Relaxed point defects in Zr3GeO8 (I-42m)

Each is one defect in a periodic cell, named by the atoms that it adds and removes. Nearby atoms may have rearranged, and its site needn't be the most stable one. Unless it was free, the lattice is the bulk crystal's, which may come from another functional.

O in place of one Ge atom (Ge4O41Zr15, charge -5, atomic moments summing to 0.9 μB), loosely relaxed in r2SCAN:
60
Lattice="7.5223 2.5074 -5.2467 -2.5074 7.5223 -5.2467 7.5223 2.5074 5.2467" pbc="T T T"
O 4.106 8.987 -8.906
Zr 5.026 7.583 -7.765
Zr 7.565 10.077 -7.83
O 1.518 8.325 -7.104
O 6.587 8.505 -6.901
O 3.867 8.768 -6.345
O 8.976 8.997 -6.204
O 6.098 6.075 -6.124
Zr 2.528 7.585 -5.344
Ge 10.156 10.007 -5.319
Ge 5.057 4.986 -5.172
Zr -2.418 7.531 -5.23
Zr 7.494 7.512 -5.201
O 9.055 11.102 -4.41
O 6.093 3.836 -4.286
O -0.986 6.124 -4.312
O 3.938 6.059 -4.296
O 11.189 8.974 -4.291
O 8.868 5.923 -4.217
O 6.257 8.773 -4.19
O 8.465 3.41 -3.555
O 1.539 6.506 -3.572
O 3.49 8.502 -3.623
O 8.65 8.471 -3.639
O 6.529 6.382 -3.543
O 11.485 6.444 -3.52
O 3.549 3.444 -3.323
Zr 7.473 9.94 -2.778
Zr 5.093 7.565 -2.723
Zr 5.163 2.415 -2.567
Zr 2.535 5.052 -2.604
Zr 10.068 7.527 -2.605
Zr 7.658 4.949 -2.515
O 0.891 4.093 -1.772
O 11.204 4.059 -1.774
O 6.021 4.108 -1.706
O 4.057 6.144 -1.705
O 9.102 6.095 -1.626
O 11.1 8.9 -1.637
O 6.049 9.052 -1.643
O 8.841 3.714 -1.075
O 1.499 1.528 -0.994
O 3.679 8.644 -0.978
O 8.632 8.565 -0.962
O 6.528 6.438 -0.902
O 11.548 6.391 -0.871
O 3.042 4.258 -0.63
O 4.441 2.799 -0.525
Zr 10.088 4.912 -0.08
Ge 2.595 2.553 0.027
Ge 7.596 7.51 0.042
Zr 5.099 4.904 0.066
O 3.381 1.188 0.92
O 8.698 6.414 0.925
O 6.402 3.749 1.161
O 9.121 4.018 1.62
O 6.055 6.115 1.711
Zr 7.573 4.996 2.539
Zr 5.241 2.584 2.589
O 6.641 3.544 3.673

Zr in place of one O atom (Ge5O39Zr16, charge +2), loosely relaxed in r2SCAN:
60
Lattice="7.5223 2.5074 -5.2467 -2.5074 7.5223 -5.2467 7.5223 2.5074 5.2467" pbc="T T T"
Zr 4.997 10.003 -10.463
O 4.024 9.047 -8.802
Zr 4.986 7.438 -7.937
Zr 7.644 10.039 -7.943
O 1.485 8.533 -6.91
O 6.451 8.652 -6.851
O 6.071 6.137 -6.238
O 3.942 8.833 -6.226
O 8.978 8.98 -6.221
Ge 5.363 9.8 -5.644
Ge 5.017 5.06 -5.266
Zr 2.549 7.514 -5.293
Ge 10.058 10.033 -5.264
Zr 7.563 7.567 -5.231
O 6.108 3.979 -4.324
O 3.897 6.065 -4.33
O 8.887 6.054 -4.301
O 6.147 8.933 -4.266
O 11.167 9.019 -4.293
O 8.971 11.049 -4.265
O -1.101 6.099 -4.242
O 1.483 6.467 -3.675
O 6.433 6.565 -3.699
O 11.358 6.47 -3.579
O 3.447 8.42 -3.553
O 8.549 8.489 -3.575
O 8.511 3.449 -3.498
O 3.607 3.516 -3.533
Zr 7.44 5.055 -2.908
Zr 2.549 5.028 -2.651
Zr 7.516 10.046 -2.679
Zr 5.009 7.576 -2.608
Zr 5.074 2.495 -2.519
Zr 9.93 7.412 -2.513
O 0.984 4.114 -1.657
O 4.031 6.011 -1.68
O 11.007 8.968 -1.728
O 11.031 3.995 -1.642
O 6.086 4.106 -1.608
O 8.944 5.684 -1.591
O 6.037 9.077 -1.645
O 3.539 3.548 -0.962
O 11.459 6.499 -0.974
O 6.519 6.559 -0.961
O 8.63 8.619 -1.021
O 1.391 1.46 -0.893
O 3.616 8.599 -0.94
Ge 2.514 2.492 0.039
Zr 7.517 4.844 0.017
Ge 7.546 7.699 0.012
Zr 4.812 4.96 0.052
Zr 10.313 5.05 0.058
O 3.565 1.38 0.948
O 8.664 6.534 0.857
O 6.233 3.433 0.97
O 8.964 4.121 1.648
O 6.127 5.914 1.609
Zr 5.076 2.526 2.533
Zr 7.527 5.006 2.888
O 6.484 3.485 3.669

Zr in place of one O atom (Ge5O39Zr16, charge +4), loosely relaxed in r2SCAN:
60
Lattice="7.5223 2.5074 -5.2467 -2.5074 7.5223 -5.2467 7.5223 2.5074 5.2467" pbc="T T T"
O 4.027 9.035 -8.824
Zr 7.661 10.047 -7.954
Zr 5.01 7.461 -7.934
O 1.477 8.515 -6.915
O 6.453 8.665 -6.845
O 6.104 6.138 -6.22
O 3.938 8.835 -6.247
O 8.956 9.01 -6.224
Ge 5.377 9.77 -5.666
Zr 2.545 7.517 -5.296
Ge 10.036 10.061 -5.278
Ge 5.029 5.089 -5.239
Zr 7.573 7.595 -5.206
O 6.131 3.978 -4.351
O 3.914 6.089 -4.303
O 8.891 6.052 -4.293
O 6.136 8.936 -4.255
O 11.087 9 -4.271
O 8.979 11.098 -4.263
O -1.095 6.074 -4.222
O 1.491 6.465 -3.681
O 6.455 6.575 -3.67
O 8.544 3.439 -3.568
O 11.325 6.48 -3.567
O 3.468 8.47 -3.582
O 8.537 8.525 -3.566
O 3.639 3.53 -3.535
Zr 7.458 5.026 -2.975
Zr 2.539 5.033 -2.666
Zr 7.473 10.069 -2.69
Zr 4.992 7.58 -2.619
Zr 5.101 2.464 -2.508
Zr 9.922 7.488 -2.506
O 4.007 6.007 -1.664
O 11.037 8.967 -1.712
O 11.078 4.012 -1.633
O 1.007 4.135 -1.62
O 6.157 4.104 -1.618
O 6.081 9.027 -1.622
O 8.907 5.538 -1.511
O 1.406 1.474 -0.957
O 11.484 6.514 -0.961
O 8.657 8.547 -1.002
O 3.539 3.551 -0.95
O 6.487 6.468 -0.879
O 3.638 8.575 -0.95
Ge 2.506 2.475 0.043
Zr 7.47 4.798 0.04
Zr 10.419 5.096 0.048
Ge 7.534 7.662 0.023
Zr 5.014 9.97 0.009
Zr 4.642 4.989 0.059
O 6.156 3.537 0.887
O 8.632 6.474 0.878
O 3.577 1.389 0.952
O 8.898 4.124 1.53
O 6.117 5.901 1.639
Zr 5.064 2.535 2.52
Zr 7.519 5.063 2.966
O 6.522 3.46 3.618

Zr in place of one O atom (Ge5O39Zr16, charge +6), loosely relaxed in r2SCAN:
60
Lattice="7.5223 2.5074 -5.2467 -2.5074 7.5223 -5.2467 7.5223 2.5074 5.2467" pbc="T T T"
O 4.037 9.032 -8.809
Zr 5.118 7.524 -7.936
Zr 7.587 10.042 -7.943
O 1.47 8.524 -6.925
O 6.509 8.627 -6.941
O 9.003 8.982 -6.299
O 6.1 6.12 -6.239
O 3.88 8.85 -6.245
Zr 2.45 7.439 -5.366
Ge 4.99 5.1 -5.254
Zr 7.548 7.664 -5.313
Ge 10.001 10.034 -5.266
Ge 4.611 9.468 -4.802
O 6.274 9.22 -4.431
O 6.093 4.01 -4.311
O -1.126 6.08 -4.293
O 3.866 6.09 -4.311
O 8.94 6.088 -4.255
O 11.041 8.918 -4.274
O 9.013 11.124 -4.239
O 1.407 6.465 -3.761
O 6.46 6.676 -3.702
O 8.523 8.607 -3.68
O 8.548 3.471 -3.647
O 3.649 8.524 -3.598
O 3.628 3.54 -3.502
O 11.423 6.485 -3.542
Zr 7.459 5.045 -3.024
Zr 2.499 5.046 -2.702
Zr 10.015 7.684 -2.69
Zr 7.477 10.123 -2.725
Zr 5.105 2.488 -2.516
Zr 5.077 7.451 -2.435
O 11.102 9.023 -1.716
O 6.044 9.085 -1.694
O 11.111 3.944 -1.571
O 1.018 4.102 -1.647
O 4.029 5.929 -1.641
O 6.236 4.103 -1.529
O 8.855 5.082 -1.422
O 8.667 8.569 -1.142
O 1.413 1.472 -0.964
O 11.46 6.503 -0.987
O 6.587 6.569 -0.967
O 3.571 3.499 -0.919
O 3.648 8.502 -0.936
Zr 4.645 4.924 0.041
Zr 7.483 4.932 0.031
Ge 7.604 7.762 0.003
Zr 4.99 9.968 0.006
Ge 2.505 2.451 0.075
Zr 10.426 5.093 0.081
O 8.725 6.555 0.755
O 6.307 3.448 0.941
O 3.641 1.415 0.99
O 8.867 4.199 1.487
O 6.181 5.863 1.545
Zr 4.959 2.512 2.669
Zr 7.508 5.021 3.013
O 6.466 3.441 3.664

Zr in place of one O atom (Ge5O39Zr16, charge -2, atomic moments summing to 1.7 μB), loosely relaxed in r2SCAN:
60
Lattice="7.5223 2.5074 -5.2467 -2.5074 7.5223 -5.2467 7.5223 2.5074 5.2467" pbc="T T T"
O 3.988 8.925 -8.871
Zr 4.916 7.283 -7.865
Zr 7.987 10.027 -7.778
O 6.56 8.546 -7.02
O 1.336 8.655 -6.697
O 9.043 11.368 -6.536
O 6.114 6.168 -6.382
O 3.843 8.832 -6.331
O 8.887 8.945 -6.085
Zr 7.432 7.533 -5.29
Ge 9.996 10.122 -5.257
Zr 2.551 7.527 -5.233
Ge 5.177 5.025 -5.112
O 3.877 6.183 -4.337
O 5.89 8.703 -4.292
O 10.983 8.919 -4.276
O 8.843 6.104 -4.138
O 8.947 10.983 -4.059
O -1.035 7.255 -3.968
O 7.132 3.876 -3.933
O 3.678 3.46 -3.824
O 6.307 6.408 -3.821
O 1.529 6.293 -3.652
O 8.329 8.424 -3.531
O 3.378 8.513 -3.457
Zr 2.56 4.792 -2.737
Zr 4.911 7.501 -2.655
Zr 9.985 7.508 -2.724
Zr 4.885 2.362 -2.556
Zr 7.459 5.412 -2.547
Zr 7.579 9.993 -2.507
Zr 7.666 2.593 -2.272
O 9.145 4.112 -1.953
O 6.06 3.968 -1.695
O 3.86 5.964 -1.73
O 10.982 8.91 -1.653
O 6.044 8.982 -1.71
O 1.025 4.005 -1.606
O 11.208 6.298 -1.345
O 8.763 6.459 -1.329
O 3.597 3.584 -1.154
O 6.228 6.397 -1.163
O 1.322 1.439 -1.085
O 8.588 8.872 -0.937
O 3.898 8.35 -0.816
Zr 4.951 5.021 -0.166
Zr 10.052 5.129 -0.196
Zr 5.031 9.973 -0.15
Ge 2.478 2.483 0.002
Ge 7.558 7.588 0.061
Ge 7.754 2.737 0.311
O 6.269 3.532 1.009
O 8.717 6.151 1.119
O 3.593 1.396 1.168
O 3.878 4.029 1.413
O 8.846 3.721 1.52
O 5.977 5.954 1.543
Zr 4.934 2.673 2.505
Zr 7.521 5.047 2.636
O 6.445 3.487 3.593

Zr in place of one O atom (Ge5O39Zr16, charge -4), loosely relaxed in r2SCAN:
60
Lattice="7.5223 2.5074 -5.2467 -2.5074 7.5223 -5.2467 7.5223 2.5074 5.2467" pbc="T T T"
O 3.952 8.911 -8.905
Zr 4.908 7.349 -7.843
Zr 7.907 10.033 -7.677
O 6.573 8.451 -7.051
O 1.408 8.707 -6.752
O 9.111 11.337 -6.556
O 6.05 6.116 -6.373
O 3.912 8.872 -6.309
O 8.995 8.826 -6.134
Zr 7.397 7.546 -5.279
Ge 10.007 10.09 -5.3
Zr 2.554 7.585 -5.239
Ge 5.093 4.977 -5.13
O 3.966 6.317 -4.429
O 5.86 8.754 -4.327
O 10.99 8.887 -4.315
O 8.948 6.045 -4.194
O 8.963 10.928 -4.082
O 7.059 3.84 -3.961
O -1.059 7.207 -3.968
O 6.394 6.441 -3.796
O 3.563 3.469 -3.731
O 1.573 6.355 -3.618
O 8.354 8.376 -3.523
O 3.336 8.505 -3.437
Zr 4.919 2.408 -2.667
Zr 2.419 4.796 -2.669
Zr 4.93 7.486 -2.703
Zr 10.045 7.453 -2.72
Zr 7.47 5.347 -2.467
Zr 7.667 9.965 -2.494
Zr 7.66 2.603 -2.283
O 9.196 4.191 -2.193
O 3.931 5.87 -1.837
O 6.039 9.031 -1.773
O 5.941 3.965 -1.726
O 10.907 8.959 -1.69
O 0.941 3.958 -1.551
O 11.173 6.233 -1.374
O 8.747 6.545 -1.345
O 6.202 6.426 -1.151
O 3.454 3.584 -0.996
O 1.405 1.449 -0.934
O 8.541 8.968 -0.87
O 3.951 8.285 -0.831
Zr 9.875 4.892 -0.222
Zr 4.964 5.03 -0.17
Zr 5.062 9.931 -0.14
Ge 2.48 2.484 0.034
Ge 7.56 7.555 0.055
Ge 7.943 2.899 0.327
O 6.359 3.543 1.041
O 3.556 1.485 1.078
O 8.619 6.194 1.187
O 3.981 4.048 1.44
O 5.953 5.995 1.533
O 8.886 3.772 1.703
Zr 4.963 2.672 2.537
Zr 7.431 5.078 2.619
O 6.469 3.481 3.634

Zr in place of one O atom (Ge5O39Zr16, charge +3, atomic moments summing to 0.8 μB), loosely relaxed in r2SCAN:
60
Lattice="7.5223 2.5074 -5.2467 -2.5074 7.5223 -5.2467 7.5223 2.5074 5.2467" pbc="T T T"
O 4.024 9.035 -8.813
Zr 4.999 7.446 -7.933
Zr 7.651 10.039 -7.949
O 1.482 8.528 -6.914
O 6.447 8.659 -6.846
O 6.09 6.131 -6.229
O 3.939 8.842 -6.234
O 8.964 8.993 -6.224
Ge 5.37 9.793 -5.652
Ge 5.021 5.071 -5.252
Zr 2.55 7.517 -5.294
Ge 10.046 10.041 -5.269
Zr 7.566 7.581 -5.223
Zr 12.527 12.492 -5.223
O 6.12 3.978 -4.334
O 3.909 6.077 -4.313
O 8.887 6.053 -4.305
O 6.14 8.938 -4.26
O 11.124 8.998 -4.282
O 8.974 11.074 -4.268
O -1.093 6.09 -4.231
O 1.493 6.467 -3.675
O 6.444 6.571 -3.689
O 11.347 6.472 -3.574
O 3.457 8.443 -3.564
O 8.54 8.505 -3.572
O 8.524 3.444 -3.527
O 3.619 3.52 -3.539
Zr 7.45 5.046 -2.946
Zr 2.545 5.028 -2.657
Zr 7.495 10.059 -2.681
Zr 5 7.574 -2.61
Zr 5.088 2.481 -2.516
Zr 9.925 7.449 -2.514
O 4.021 6.005 -1.667
O 11.028 8.965 -1.715
O 11.044 4.005 -1.639
O 0.991 4.12 -1.647
O 6.117 4.11 -1.613
O 8.932 5.653 -1.578
O 6.06 9.049 -1.63
O 3.541 3.549 -0.954
O 11.469 6.5 -0.962
O 8.648 8.594 -1.014
O 1.396 1.463 -0.92
O 6.507 6.521 -0.928
O 3.627 8.582 -0.943
Ge 2.511 2.482 0.04
Zr 7.502 4.829 0.022
Ge 7.54 7.69 0.007
Zr 4.733 4.967 0.058
Zr 10.35 5.069 0.051
O 6.211 3.482 0.939
O 8.645 6.507 0.858
O 3.57 1.382 0.951
O 8.934 4.126 1.613
O 6.119 5.908 1.62
Zr 5.07 2.527 2.529
Zr 7.522 5.024 2.926
O 6.5 3.468 3.651

Zr in place of one O atom (Ge5O39Zr16, charge +1, atomic moments summing to 0.7 μB), loosely relaxed in r2SCAN:
60
Lattice="7.5223 2.5074 -5.2467 -2.5074 7.5223 -5.2467 7.5223 2.5074 5.2467" pbc="T T T"
Zr 5.011 9.999 -10.463
O 4.031 9.046 -8.807
Zr 4.978 7.456 -7.922
Zr 7.641 10.044 -7.94
O 1.492 8.531 -6.923
O 6.446 8.641 -6.859
O 6.073 6.12 -6.235
O 3.932 8.849 -6.215
O 8.959 8.962 -6.214
Ge 5.392 9.789 -5.657
Zr 2.542 7.527 -5.279
Ge 10.05 10.016 -5.27
Ge 5.037 5.054 -5.232
Zr 7.556 7.521 -5.23
O 6.111 3.961 -4.29
O 8.858 6.028 -4.336
O -1.071 6.114 -4.262
O 3.909 6.076 -4.318
O 6.154 8.895 -4.282
O 11.138 9.004 -4.276
O 8.971 11.043 -4.281
O 6.432 6.536 -3.678
O 1.513 6.482 -3.644
O 11.319 6.456 -3.598
O 3.454 8.455 -3.556
O 8.532 8.484 -3.58
O 8.524 3.447 -3.51
O 3.603 3.515 -3.536
Zr 7.48 5.042 -2.853
Zr 7.508 10.044 -2.678
Zr 2.53 5.002 -2.644
Zr 4.997 7.551 -2.618
Zr 5.074 2.501 -2.528
Zr 9.948 7.468 -2.529
O 11.041 4.006 -1.663
O 0.959 4.083 -1.687
O 4.014 6.003 -1.67
O 11.01 8.995 -1.695
O 6.021 9.062 -1.667
O 6.058 4.062 -1.58
O 9.001 5.866 -1.62
O 3.532 3.55 -0.962
O 6.502 6.537 -0.973
O 11.505 6.512 -0.985
O 8.611 8.644 -1.001
O 1.405 1.436 -0.931
O 3.619 8.579 -0.933
Ge 2.501 2.483 0.018
Zr 7.557 4.796 -0.029
Zr 10.332 5.056 0.023
Ge 7.546 7.659 -0.001
Zr 4.83 4.962 0.075
O 3.553 1.373 0.934
O 8.679 6.527 0.866
O 6.198 3.558 1.116
O 8.976 4.083 1.623
O 6.097 6.011 1.613
Zr 5.076 2.556 2.55
Zr 7.483 4.973 2.813
O 6.498 3.473 3.707

Zr in place of one O atom (Ge5O39Zr16, charge +5, atomic moments summing to 0.7 μB), loosely relaxed in r2SCAN:
60
Lattice="7.5223 2.5074 -5.2467 -2.5074 7.5223 -5.2467 7.5223 2.5074 5.2467" pbc="T T T"
O 4.045 9.024 -8.809
Zr 5.101 7.522 -7.915
Zr 7.63 10.063 -7.928
O 1.445 8.51 -6.911
O 6.369 8.8 -6.749
O 6.105 6.139 -6.237
O 3.828 8.845 -6.249
O 8.956 9 -6.243
Ge 5.033 9.744 -5.351
Ge 5.008 5.095 -5.257
Zr 2.505 7.488 -5.286
Ge 10.022 10.055 -5.288
Zr 7.544 7.634 -5.224
O 6.109 3.981 -4.353
O 3.892 6.086 -4.317
O 8.916 6.086 -4.27
O 11.035 8.929 -4.28
O 9.021 11.127 -4.25
O -1.075 6.045 -4.185
O 6.075 8.958 -4.16
O 1.456 6.491 -3.681
O 6.455 6.588 -3.687
O 8.546 3.444 -3.621
O 11.413 6.476 -3.601
O 3.492 8.454 -3.582
O 8.502 8.581 -3.614
O 3.627 3.545 -3.535
Zr 7.449 5.015 -2.997
Zr 2.511 5.045 -2.689
Zr 10.042 7.659 -2.655
Zr 7.463 10.107 -2.689
Zr 5.017 7.569 -2.58
Zr 5.073 2.453 -2.531
O 4.014 5.983 -1.679
O 11.108 9.037 -1.727
O 11.146 3.976 -1.602
O 6.195 4.074 -1.588
O 0.964 4.159 -1.64
O 6.16 9.003 -1.545
O 8.872 5.195 -1.444
O 8.739 8.512 -1.06
O 1.403 1.496 -0.967
O 3.536 3.537 -0.961
O 11.46 6.541 -1.009
O 6.517 6.497 -0.934
O 3.688 8.522 -0.928
Zr 7.499 4.898 0.045
Zr 4.662 4.967 -0.001
Zr 10.446 5.108 0.036
Ge 7.536 7.728 -0.046
Zr 5.013 9.963 0.02
Ge 2.502 2.483 0.059
O 8.656 6.533 0.811
O 6.305 3.39 0.87
O 3.579 1.402 0.971
O 8.907 4.145 1.489
O 6.128 5.825 1.583
Zr 5.053 2.496 2.54
Zr 7.512 5.044 2.995
O 6.518 3.429 3.627

Zr in place of one O atom (Ge5O39Zr16, charge -1, atomic moments summing to 0.8 μB), loosely relaxed in r2SCAN:
60
Lattice="7.5223 2.5074 -5.2467 -2.5074 7.5223 -5.2467 7.5223 2.5074 5.2467" pbc="T T T"
O 3.897 8.991 -8.889
Zr 4.93 7.342 -7.892
Zr 7.971 10.009 -7.802
O 6.576 8.592 -6.927
O 1.321 8.626 -6.768
O 9.038 11.348 -6.585
O 6.078 6.164 -6.391
O 3.847 8.851 -6.332
O 8.968 8.886 -6.183
Zr 2.567 7.529 -5.291
Zr 7.428 7.528 -5.302
Ge 9.99 10.112 -5.3
Ge 5.191 5.042 -5.088
O 3.969 6.299 -4.41
O 11 8.939 -4.309
O 8.933 6.042 -4.184
O 5.939 8.766 -4.223
O 8.885 10.994 -4.151
O 7.239 3.881 -3.93
O -1.077 7.094 -3.921
O 6.369 6.435 -3.815
O 3.613 3.498 -3.738
O 1.564 6.326 -3.697
O 8.384 8.391 -3.596
O 3.329 8.533 -3.474
Zr 2.454 4.818 -2.676
Zr 4.886 7.5 -2.681
Zr 9.994 7.525 -2.662
Zr 4.826 2.363 -2.591
Zr 7.567 9.915 -2.55
Zr 7.456 5.371 -2.546
Zr 7.643 2.59 -2.254
O 9.155 4.064 -1.936
O 3.921 5.876 -1.8
O 5.979 3.938 -1.733
O 6.056 8.969 -1.675
O 11.001 8.951 -1.691
O 0.968 3.98 -1.598
O 8.772 6.413 -1.359
O 11.24 6.309 -1.244
O 6.24 6.365 -1.154
O 1.372 1.458 -0.961
O 3.483 3.538 -0.99
O 8.645 8.825 -1.024
O 3.904 8.326 -0.848
Zr 10.073 5.11 -0.153
Zr 4.933 5.032 -0.129
Zr 5.037 9.956 -0.13
Ge 2.442 2.476 0.035
Ge 7.555 7.54 0.002
Ge 7.774 2.789 0.352
O 6.277 3.583 1.037
O 3.494 1.464 1.094
O 8.691 6.161 1.107
O 3.926 4.079 1.513
O 6.005 6.02 1.516
O 8.845 3.756 1.606
Zr 4.951 2.689 2.556
Zr 7.463 5.055 2.608
O 6.48 3.486 3.608

Zr in place of one O atom (Ge5O39Zr16, charge -3, atomic moments summing to 0.7 μB), loosely relaxed in r2SCAN:
60
Lattice="7.5223 2.5074 -5.2467 -2.5074 7.5223 -5.2467 7.5223 2.5074 5.2467" pbc="T T T"
O 3.945 8.907 -8.897
Zr 4.933 7.36 -7.834
Zr 7.924 10.028 -7.725
O 6.582 8.491 -7.01
O 1.398 8.693 -6.753
O 9.096 11.335 -6.576
O 6.073 6.125 -6.369
O 3.903 8.871 -6.299
O 8.942 8.874 -6.126
Zr 7.417 7.515 -5.282
Zr 2.562 7.578 -5.254
Ge 10 10.098 -5.293
Ge 5.106 4.984 -5.127
O 3.953 6.3 -4.41
O 5.902 8.744 -4.323
O 10.974 8.886 -4.318
O 8.936 6.037 -4.207
O 8.933 10.946 -4.1
O 7.069 3.836 -3.951
O -1.06 7.194 -3.961
O 6.378 6.424 -3.804
O 3.587 3.476 -3.74
O 1.564 6.352 -3.638
O 8.354 8.368 -3.525
O 3.354 8.527 -3.456
Zr 2.441 4.798 -2.688
Zr 4.921 7.489 -2.699
Zr 10.035 7.476 -2.7
Zr 4.926 2.404 -2.641
Zr 7.461 5.351 -2.502
Zr 7.653 9.962 -2.501
Zr 7.66 2.605 -2.272
O 9.193 4.182 -2.153
O 3.91 5.886 -1.816
O 6.041 9.017 -1.758
O 5.957 3.97 -1.7
O 10.94 8.959 -1.686
O 0.957 3.971 -1.577
O 11.193 6.256 -1.341
O 8.742 6.507 -1.349
O 6.215 6.404 -1.156
O 3.461 3.579 -1
O 1.399 1.449 -0.943
O 8.569 8.933 -0.905
O 3.938 8.294 -0.834
Zr 4.935 5.041 -0.154
Zr 9.948 4.968 -0.189
Zr 5.054 9.93 -0.139
Ge 2.481 2.48 0.028
Ge 7.556 7.551 0.035
Ge 7.872 2.847 0.341
O 6.339 3.575 1.032
O 3.55 1.476 1.077
O 8.635 6.166 1.162
O 3.957 4.049 1.457
O 5.963 6.006 1.536
O 8.859 3.746 1.679
Zr 4.958 2.678 2.54
Zr 7.439 5.073 2.621
O 6.472 3.478 3.625

Zr in place of one O atom (Ge5O39Zr16, charge -5, atomic moments summing to 0.7 μB), loosely relaxed in r2SCAN:
60
Lattice="7.5223 2.5074 -5.2467 -2.5074 7.5223 -5.2467 7.5223 2.5074 5.2467" pbc="T T T"
O 3.944 8.907 -8.945
Zr 4.859 7.336 -7.825
Zr 7.887 10.036 -7.657
O 6.557 8.447 -7.035
O 1.332 8.721 -6.729
O 9.128 11.322 -6.558
O 6.036 6.118 -6.362
O 3.832 8.783 -6.404
O 8.995 8.82 -6.121
Zr 2.531 7.565 -5.251
Zr 7.39 7.555 -5.267
Ge 10.012 10.092 -5.303
Ge 5.075 4.967 -5.15
O 3.98 6.329 -4.433
O 5.921 8.824 -4.33
O 10.987 8.887 -4.306
O 8.958 6.033 -4.197
O 8.974 10.921 -4.07
O 7.015 3.853 -3.967
O -1.049 7.207 -3.976
O 6.41 6.458 -3.78
O 3.567 3.476 -3.707
O 1.583 6.373 -3.592
O 8.37 8.366 -3.513
O 3.357 8.509 -3.47
Zr 10.059 7.409 -2.754
Zr 4.936 7.493 -2.72
Zr 4.911 2.378 -2.645
Zr 2.415 4.799 -2.643
Zr 7.481 5.328 -2.453
Zr 7.636 9.95 -2.509
Zr 7.631 2.578 -2.312
O 9.192 4.185 -2.209
O 3.946 5.872 -1.843
O 6.026 9.025 -1.764
O 5.937 3.947 -1.705
O 10.873 8.889 -1.669
O 0.928 3.962 -1.547
O 11.184 6.2 -1.438
O 8.758 6.552 -1.345
O 6.213 6.423 -1.156
O 3.444 3.594 -0.994
O 1.36 1.453 -0.891
O 3.96 8.27 -0.844
O 8.499 8.984 -0.845
Zr 9.908 4.927 -0.157
Zr 4.991 5.027 -0.167
Zr 5.053 9.932 -0.127
Ge 2.487 2.465 0.026
Ge 7.545 7.558 0.065
Ge 8.057 3.007 0.227
O 6.42 3.578 1.043
O 3.563 1.481 1.086
O 8.625 6.236 1.196
O 4.011 4.033 1.403
O 5.949 6.007 1.538
O 8.931 3.836 1.793
Zr 4.991 2.666 2.505
Zr 7.426 5.073 2.613
O 6.46 3.48 3.644

Ge in place of one O atom (Ge6O39Zr15, charge +2), loosely relaxed in r2SCAN:
60
Lattice="7.5223 2.5074 -5.2467 -2.5074 7.5223 -5.2467 7.5223 2.5074 5.2467" pbc="T T T"
O 3.996 9.042 -8.873
Zr 7.597 10.008 -7.95
Zr 4.914 7.496 -7.941
O 1.419 8.57 -6.902
O 6.387 8.641 -6.81
O 3.795 8.746 -6.315
O 6.113 6.1 -6.213
O 8.925 8.974 -6.216
Ge 5.233 9.355 -5.51
Zr 2.445 7.459 -5.294
Ge 9.971 10.077 -5.262
Zr 7.514 2.527 -5.221
Ge 5.065 5.063 -5.193
Zr 7.635 7.439 -5.211
O 6.119 3.955 -4.263
O 8.95 6.049 -4.306
O 3.936 6.132 -4.319
O -1.014 6.183 -4.284
O 11.093 9.014 -4.324
O 8.927 11.15 -4.291
O 6.192 8.703 -4.192
O 3.565 8.639 -3.681
O 6.472 6.45 -3.628
O 1.574 6.553 -3.593
O 8.558 8.539 -3.614
O 3.567 3.549 -3.544
O 8.475 3.472 -3.388
Zr 7.531 5.112 -2.653
Zr 5.038 2.508 -2.596
Zr 2.521 5.026 -2.617
Zr 10.024 7.524 -2.648
Zr 4.991 7.555 -2.627
Zr 7.498 10.013 -2.629
O 0.981 4.071 -1.682
O 4.033 6.014 -1.681
O 9.106 6.047 -1.703
O 11.014 8.964 -1.683
O 5.968 9.072 -1.658
O 6.111 3.975 -1.563
O 10.909 4.031 -1.64
O 6.445 6.493 -0.967
O 3.524 8.609 -0.996
O 8.545 8.632 -0.979
O 1.374 1.472 -0.917
O 3.575 3.617 -0.932
O 11.543 6.475 -0.926
Ge 7.772 4.028 -0.108
Ge 2.534 2.488 -0.021
Zr 4.922 5.094 0.024
Zr 10.171 5.221 0.021
Ge 7.508 7.546 0.014
O 8.697 6.562 0.932
O 3.546 1.393 0.965
O 6.381 3.891 1.055
O 8.946 4.008 1.615
O 6.073 6.185 1.631
O 4.003 4.019 1.653
Zr 4.998 2.5 2.639
Zr 7.424 5.044 2.728
O 6.507 3.49 3.613

Ge in place of one O atom (Ge6O39Zr15, charge +4), loosely relaxed in r2SCAN:
60
Lattice="7.5223 2.5074 -5.2467 -2.5074 7.5223 -5.2467 7.5223 2.5074 5.2467" pbc="T T T"
O 4.221 9.24 -8.49
Zr 7.81 10.01 -7.962
Zr 5.032 7.33 -7.923
O 6.473 8.652 -7.002
O 1.405 8.462 -6.851
O 6.07 6.174 -6.314
O 8.987 9.018 -6.255
O 3.801 8.875 -6.076
Ge 5.079 5.089 -5.265
Zr 2.476 7.4 -5.335
Zr 7.551 7.593 -5.317
Ge 10.045 10.044 -5.221
Ge 4.705 9.764 -4.736
O 6.255 4.09 -4.365
O -0.999 6.169 -4.353
O 8.917 6.071 -4.282
O 4.006 6.158 -4.318
O 6.21 8.994 -4.263
O 11.242 9.062 -4.319
O 9.086 11.174 -4.217
O 1.654 6.479 -3.658
O 6.484 6.678 -3.698
O 8.621 8.552 -3.685
O 3.592 3.572 -3.614
O 11.496 6.559 -3.588
O 3.628 8.707 -3.571
O 8.513 3.484 -3.242
Zr 7.432 5.273 -2.752
Zr 7.504 9.946 -2.661
Zr 4.842 2.415 -2.557
Zr 2.551 4.985 -2.611
Zr 9.955 7.456 -2.595
Zr 4.997 7.52 -2.546
Ge 7.656 2.633 -1.763
O 6.093 3.949 -1.747
O 1.005 4.069 -1.667
O 10.996 8.985 -1.713
O 5.982 9.067 -1.673
O 10.963 4.021 -1.562
O 9.03 5.867 -1.62
O 4.046 5.976 -1.644
O 3.616 3.524 -0.953
O 6.461 6.448 -1.038
O 8.595 8.496 -1.021
O 1.393 1.461 -0.863
O 11.517 6.468 -0.925
O 3.593 8.646 -0.886
Zr 0.03 0.041 -0.001
Ge 2.528 2.499 0.046
Zr 5.029 5.018 -0.005
Ge 7.512 7.482 0.007
Zr 10.115 5.108 0.077
O 8.659 6.468 0.946
O 3.567 1.388 1.01
O 6.385 3.69 1.048
O 6.146 6.062 1.535
O 9.082 4.023 1.623
Zr 7.582 5.011 2.618
Zr 4.958 2.628 2.745
O 6.552 3.532 3.587
